Relaxed crystal structures

Pr (Fm-3m), relaxed in r2SCAN:
{"group": "Fm-3m", "cell": {"a": 5.27}, "sites": [["Pr", "4a", 0, 0, 0]]}

CsPrPt2 (R-3m), relaxed in r2SCAN:
{"group": "R-3m", "cell": {"a": 4.237, "c": 24.699}, "sites": [["Cs", "3a", 0, 0, 0], ["Pr", "3b", 0, 0, 0.5], ["Pt", "6c", 0, 0, 0.2319]]}

LiPrPtSn (F-43m), relaxed in r2SCAN:
{"group": "F-43m", "cell": {"a": 6.878}, "sites": [["Pr", "4a", 0, 0, 0], ["Sn", "4b", 0.5, 0.5, 0.5], ["Pt", "4c", 0.25, 0.25, 0.25], ["Li", "4d", 0.75, 0.75, 0.75]]}

PrMgIrSn (F-43m), relaxed in r2SCAN:
{"group": "F-43m", "cell": {"a": 6.906}, "sites": [["Pr", "4a", 0, 0, 0], ["Sn", "4b", 0.5, 0.5, 0.5], ["Ir", "4c", 0.25, 0.25, 0.25], ["Mg", "4d", 0.75, 0.75, 0.75]]}

LiPrNiSn (F-43m), relaxed in r2SCAN:
{"group": "F-43m", "cell": {"a": 6.707}, "sites": [["Pr", "4a", 0, 0, 0], ["Sn", "4b", 0.5, 0.5, 0.5], ["Ni", "4c", 0.25, 0.25, 0.25], ["Li", "4d", 0.75, 0.75, 0.75]]}

LiPrSn (P63mc), relaxed in r2SCAN:
{"group": "P6_3mc", "cell": {"a": 4.785, "c": 7.854}, "sites": [["Pr", "2a", 0, 0, 0], ["Sn", "2b", "1/3", "2/3", 0.2615], ["Li", "2b", "1/3", "2/3", 0.7326]]}

LiPrPtSn (Cmc21), relaxed in r2SCAN:
{"group": "Cmc2_1", "cell": {"a": 4.59, "b": 9.972, "c": 7.641}, "sites": [["Pr", "4a", 0, 0.4334, 0.25], ["Pt", "4a", 0, 0.7201, 0.2207], ["Sn", "4a", 0, 0.1463, 0.0344], ["Li", "4a", 0, 0.1524, 0.4213]]}

LiPrPtSn (P63mc), relaxed in r2SCAN:
{"group": "P6_3mc", "cell": {"a": 4.682, "c": 9.159}, "sites": [["Pr", "2b", "1/3", "2/3", 0.25], ["Sn", "2a", 0, 0, 0.0259], ["Pt", "2b", "1/3", "2/3", 0.5846], ["Li", "2b", "1/3", "2/3", 0.9225]]}

LiPrPtSn (Pnnm), relaxed in r2SCAN:
{"group": "Pnnm", "cell": {"a": 10.127, "b": 7.796, "c": 4.543}, "sites": [["Pr", "4g", 0.4402, 0.2613, 0], ["Pt", "4g", 0.7306, 0.2782, 0], ["Sn", "4g", 0.1585, 0.0399, 0], ["Li", "4g", 0.1581, 0.4229, 0]]}
